Relaxed structures from a DFT study of interstitial C at the coincidence interface of Al3Sc(111) with Si-terminated 3C-SiC(111)

They can include metastable forms and reference structures, such as a clean host or a free molecule. Learned potentials proposed many of the starting structures, and made any amorphous part.

A slab (Al72C53Sc24Si52, net moment 9.5 μB), relaxed in r2SCAN with the first 42 atoms held:
201
Lattice="11.5584 0 0 -5.7792 10.0099 0 0 0 35.03" pbc="T T F"
Si 0.038 0.011 13.966
Si 3.166 0.738 13.956
Si 6.247 1.494 13.966
Si 9.35 2.297 14.007
Si 0.934 3.042 13.97
Si 4.047 3.822 13.999
Si 7.133 4.646 13.97
Si -1.353 5.386 13.966
Si 1.764 6.127 13.999
Si 4.901 6.952 13.999
Si -3.546 7.731 13.956
Si -0.467 8.432 13.956
Si 2.645 9.213 13.97
C 1.39 1.29 14.541
C 4.519 2.018 14.539
C -3.136 5.917 14.541
C -0.034 6.62 14.539
C 6.227 8.263 14.539
C -2.209 8.97 14.476
C 0.899 9.693 14.541
C 9.83 0.523 14.655
C 7.574 2.768 14.655
C -0.912 3.6 14.655
C 2.263 4.312 14.652
C 5.369 5.163 14.652
C 3.079 7.427 14.652
Al 4.756 1.57 16.538
Al -0.542 6.639 16.538
Al 6.497 8.692 16.538
Al 1.865 1.313 16.568
Al 10.68 1.352 16.554
Al 7.867 1.618 16.554
Al -2.055 3.921 16.554
Sc 6.381 3.928 16.563
Sc 0.688 4.052 16.563
Al -3.393 6.317 16.568
Sc 3.642 8.921 16.563
Al 0.681 9.271 16.568
Al 3.391 4.073 16.657
Al 5.011 6.259 16.657
Al 2.309 6.569 16.657
Sc -2.209 8.97 16.673
C 1.346 1.276 5.725
Si -3.533 7.671 6.45
Si 6.228 1.518 6.458
Si 9.331 2.297 6.454
Si 4.021 3.855 6.452
Si 7.124 4.605 6.467
Si -1.309 5.375 6.458
Si 1.78 6.145 6.458
Si 4.902 6.929 6.457
Si -0.426 8.472 6.455
Si 2.695 9.218 6.459
Si 0.086 0.053 6.59
Si 3.034 0.788 6.589
Si 0.923 2.979 6.591
C 9.837 0.515 7.029
C 4.414 2.043 7.026
C -0.855 3.545 7.028
C 2.227 4.313 7.03
C 6.261 8.238 7.026
C -2.24 9 7.02
C 7.556 2.805 7.057
C 5.35 5.133 7.058
C -3.091 5.879 7.055
C 0.008 6.668 7.053
C 3.128 7.422 7.057
C 0.915 9.743 7.054
C 1.347 1.274 7.38
Si 9.808 0.505 8.976
Si 4.448 2.042 8.974
Si 7.569 2.804 8.963
Si -0.874 3.575 8.975
Si 2.233 4.347 8.978
Si 5.344 5.12 8.965
Si -3.099 5.89 8.961
Si 0.013 6.667 8.964
Si 3.128 7.428 8.968
Si 6.247 8.209 8.973
Si -2.216 8.978 8.967
Si 0.91 9.737 8.965
Si 1.348 1.276 9.174
C 4.906 0.245 9.548
C -1.769 7.179 9.544
C 8.03 1.01 9.557
C -0.447 1.797 9.622
C 2.691 2.575 9.623
C 5.787 3.318 9.557
C 8.903 4.087 9.555
C 0.455 4.867 9.562
C 3.566 5.631 9.564
C 6.676 6.404 9.556
C 1.356 7.941 9.563
C 4.468 8.715 9.561
C -3.982 9.474 9.61
Si 4.91 0.235 11.461
Si 8.024 1.011 11.471
Si -0.451 1.797 11.509
Si 2.7 2.57 11.512
Si 5.795 3.31 11.472
Si 8.9 4.089 11.47
Si 0.446 4.872 11.477
Si 3.569 5.635 11.482
Si 6.676 6.407 11.472
Si -1.774 7.175 11.458
Si 1.348 7.938 11.473
Si 4.471 8.721 11.476
Si -3.977 9.476 11.497
C -0.426 8.445 12.039
C 0.015 0.008 12.067
C 3.138 0.768 12.051
C 6.256 1.513 12.053
C 9.34 2.301 12.101
C 0.893 3.087 12.082
C 4.03 3.85 12.097
C 7.118 4.592 12.064
C -1.341 5.37 12.053
C 1.793 6.139 12.084
C 4.896 6.921 12.082
C -3.553 7.679 12.052
C 2.7 9.227 12.07
Al 0.629 2.308 18.896
Sc 3.478 2.3 18.898
Al 6.431 2.311 18.89
Sc 9.351 2.298 18.921
Al 7.925 4.749 18.896
Al -0.736 4.821 18.889
Sc 6.506 7.22 18.897
Sc 0.731 7.383 18.897
Al 2.163 9.847 18.895
Al 5.022 9.771 18.889
Al 2.079 4.807 18.961
Al 5.036 4.755 18.961
Al -2.154 7.302 18.953
Al 3.601 7.341 18.961
Al -3.679 9.759 18.953
Al -0.787 9.851 18.953
Sc 0.669 0.624 21.252
Al 3.558 0.627 21.295
Sc 6.466 0.645 21.251
Al 9.355 0.623 21.283
Al -0.757 3.137 21.283
Al 2.107 3.135 21.283
Al 5.006 3.128 21.292
Al 7.902 3.133 21.283
Sc -2.194 5.625 21.251
Al 0.686 5.648 21.293
Sc 3.574 5.634 21.27
Al 6.47 5.614 21.282
Al -3.641 8.125 21.295
Al 5.03 8.128 21.293
Al -0.755 8.151 21.296
Al 2.143 8.153 21.283
Al -0.762 1.461 23.644
Al 2.124 1.459 23.649
Al 5.019 1.465 23.648
Al 7.907 1.467 23.643
Al -2.201 3.967 23.643
Al 3.573 3.965 23.647
Al -3.644 6.467 23.649
Al -0.759 6.469 23.647
Al 2.13 6.471 23.648
Al 5.022 6.468 23.646
Al -5.094 8.97 23.647
Al 0.684 8.979 23.648
Sc 0.685 3.965 23.656
Sc 6.466 3.966 23.656
Sc -2.204 8.972 23.667
Sc 3.574 8.973 23.656
Sc 3.575 2.298 25.977
Sc 9.355 2.298 25.979
Sc 0.686 7.304 25.978
Sc 6.466 7.303 25.978
Al 0.685 2.327 26.055
Al 6.464 2.325 26.052
Al -0.735 4.787 26.052
Al 2.105 4.786 26.053
Al 5.045 4.786 26.052
Al 7.885 4.787 26.054
Al -2.204 7.331 26.056
Al 3.575 7.333 26.053
Al -3.625 9.791 26.056
Al -0.783 9.793 26.056
Al 2.155 9.791 26.054
Al 4.996 9.792 26.052
Sc 0.685 0.63 28.34
Sc 6.467 0.631 28.34
Sc -2.203 5.634 28.34
Sc 3.576 5.635 28.338
Al 3.577 0.605 28.505
Al 9.356 0.603 28.505
Al -0.735 3.145 28.503
Al 2.109 3.146 28.502
Al 5.044 3.146 28.501
Al 7.888 3.148 28.502
Al 0.689 5.609 28.503
Al 6.467 5.611 28.505
Al -3.625 8.149 28.503
Al 2.152 8.149 28.503
Al -0.78 8.152 28.502
Al 4.997 8.151 28.501
